Relaxed surfaces of Zn5TeSe4 (R3m)

Miller indices refer to the conventional cell with roughly a = 4.1 Å, c = 49.6 Å. A slab's termination, or an adsorbate's site, needn't be the most stable one. Unless it was free, the lattice is the bulk crystal's, which may come from another functional.

A (11-20) slab (24 Se, 6 Te and 30 Zn atoms), relaxed in r2SCAN+rVV10:
60
Lattice="7.0199 0 0 2.34 16.5392 0 0 0 24.3924" pbc="T T F"
Te 7.089 2.643 6.577
Se 4.696 6.149 7.009
Se 4.69 15.777 7.046
Se 2.341 9.339 7.063
Se 7.026 12.56 7.063
Zn 4.982 3.821 7.41
Zn 0.265 0.273 7.612
Zn 2.599 7.061 7.697
Zn 7.284 10.293 7.733
Zn 4.947 13.514 7.726
Zn 1.041 3.541 8.834
Te 3.454 2.619 9.066
Zn 5.762 6.807 9.09
Zn 3.424 10.053 9.115
Zn 8.123 13.313 9.092
Zn 5.788 16.526 9.076
Se 1.068 5.983 9.193
Se 8.14 15.769 9.202
Se 5.757 9.257 9.256
Se 3.427 12.499 9.266
Te 6.983 2.628 11.06
Zn 6.982 0.004 11.231
Zn 4.583 3.593 11.209
Se 4.589 6.031 11.151
Zn 2.242 6.789 11.232
Se 2.256 9.249 11.158
Se 6.968 12.518 11.155
Se 4.648 15.766 11.161
Zn 6.949 10.061 11.261
Zn 4.636 13.313 11.259
Zn 3.439 10.061 13.132
Zn 8.146 13.313 13.133
Zn 3.472 0.004 13.161
Zn 1.073 3.593 13.184
Se 1.079 6.031 13.242
Zn 5.752 6.789 13.16
Se 5.766 9.249 13.234
Se 3.458 12.518 13.237
Se 8.158 15.766 13.232
Te 3.473 2.628 13.333
Se 2.247 9.257 15.136
Se 6.937 12.499 15.126
Se 4.578 5.983 15.2
Se 4.63 15.769 15.19
Te 6.964 2.619 15.326
Zn 2.252 6.807 15.303
Zn 6.934 10.053 15.278
Zn 4.613 13.313 15.301
Zn 9.298 16.526 15.317
Zn 4.551 3.541 15.558
Zn 6.109 7.061 16.695
Zn 3.774 10.293 16.66
Zn 8.457 13.514 16.667
Zn 3.775 0.273 16.78
Zn 1.472 3.821 16.982
Se 5.851 9.339 17.329
Se 3.516 12.56 17.329
Se 8.2 15.777 17.346
Se 1.186 6.149 17.384
Te 3.579 2.643 17.815

A (0 1 -1 20) slab (24 Se, 6 Te and 30 Zn atoms), relaxed in r2SCAN+rVV10 with the first 20 atoms held:
60
Lattice="4.0529 0 0 0 28.6547 0 0 0 24.6761" pbc="T T F"
Zn 0 17.247 11.246
Se 2.026 21.525 11.217
Zn 0 22.932 11.182
Zn 0 11.565 11.316
Se 2.026 15.843 11.287
Te 2.026 27.313 11.299
Se 2.026 4.48 11.426
Zn 0 5.883 11.384
Se 2.026 10.161 11.356
Zn 0 0.211 11.468
Se 0 18.659 13.243
Zn 2.026 20.066 13.208
Zn 2.026 8.699 13.341
Se 0 12.977 13.313
Zn 2.026 14.38 13.272
Te 0 24.447 13.325
Zn 2.026 3.016 13.41
Se 0 7.295 13.382
Se 0 1.613 13.452
Zn 2.026 26 13.494
Te 2.026 4.538 6.911
Se 2.026 21.391 7.111
Se 2.026 27.148 7.085
Se 2.026 10.038 7.226
Se 2.026 15.709 7.177
Zn 0 5.783 7.749
Zn 0 22.5 7.717
Zn 0 28.267 7.72
Zn 0 11.148 7.839
Zn 0 16.815 7.787
Zn 2.026 25.801 9.098
Zn 2.026 3.291 9.222
Zn 2.026 20.107 9.177
Se 0 24.383 9.202
Te 0 1.662 9.283
Zn 2.026 8.799 9.315
Se 0 13.015 9.341
Zn 2.026 14.432 9.251
Se 0 18.698 9.275
Se 0 7.406 9.469
Se 2.026 15.85 15.193
Se 2.026 10.193 15.299
Zn 0 17.252 15.312
Se 2.026 4.509 15.362
Zn 0 5.924 15.448
Zn 0 11.606 15.385
Te 2.026 21.476 15.44
Se 2.026 27.471 15.44
Zn 0 0.231 15.519
Zn 0 23.099 15.585
Zn 2.026 8.353 16.832
Zn 2.026 14.041 16.765
Zn 2.026 2.668 16.896
Zn 2.026 25.585 16.925
Zn 2.026 19.529 17.078
Se 0 12.951 17.411
Se 0 1.575 17.541
Se 0 7.259 17.478
Se 0 24.498 17.569
Te 0 18.187 17.771

A (11-23) slab (24 Se, 6 Te and 30 Zn atoms), relaxed in r2SCAN+rVV10 with the first 23 atoms held:
60
Lattice="7.0199 0 0 -1.17 16.6629 0 0 0 26.0095" pbc="T T F"
Se 1.17 15.41 10.738
Zn 5.85 16.188 10.834
Te 0 2.129 11.153
Zn 4.68 3.156 11.279
Se 4.68 5.568 11.574
Zn 2.34 6.337 11.668
Se 2.34 8.766 11.966
Zn 0 9.537 12.061
Se 0 11.965 12.358
Zn 4.68 12.736 12.452
Se 4.68 15.164 12.75
Zn 2.34 15.941 12.845
Te 3.51 1.883 13.164
Zn 1.17 2.91 13.29
Se 1.17 5.321 13.586
Zn 5.85 6.091 13.68
Se 5.85 8.519 13.977
Zn 3.51 9.291 14.072
Se 3.51 11.718 14.369
Zn 1.17 12.489 14.464
Se 1.17 14.917 14.761
Zn 5.85 15.695 14.857
Te 0 1.636 15.176
Te 0.203 2.804 6.554
Zn 5.169 3.83 7.459
Se 4.719 6.184 7.48
Se 2.382 9.263 7.89
Zn 2.606 6.905 8.262
Se 0.071 12.481 8.275
Zn 0.324 10.147 8.644
Se 4.841 15.692 8.669
Zn 1.003 3.194 8.9
Te 3.536 2.45 9.02
Zn 5.023 13.364 9.036
Zn 2.772 16.602 9.339
Zn 5.856 6.514 9.568
Se 1.13 5.655 9.656
Se 5.816 8.948 10.039
Zn 3.486 9.737 9.978
Se 3.479 12.16 10.42
Zn 1.154 12.985 10.373
Zn 4.572 2.493 15.464
Se 4.641 4.978 15.544
Zn 2.309 5.775 15.717
Se 2.314 8.239 15.935
Zn -0.034 8.983 16.104
Se -0.013 11.46 16.353
Zn 4.624 12.169 16.468
Se 4.507 14.663 16.65
Zn 2.134 15.712 16.902
Zn 1.47 2.646 17.006
Zn 6.161 5.843 17.158
Zn 3.867 9.022 17.552
Te 3.635 1.473 17.694
Se 1.244 4.891 17.728
Zn 1.603 12.193 17.949
Zn -0.707 14.591 18.009
Se 5.945 8.031 18.085
Se 3.671 11.218 18.493
Se 1.339 14.394 18.919
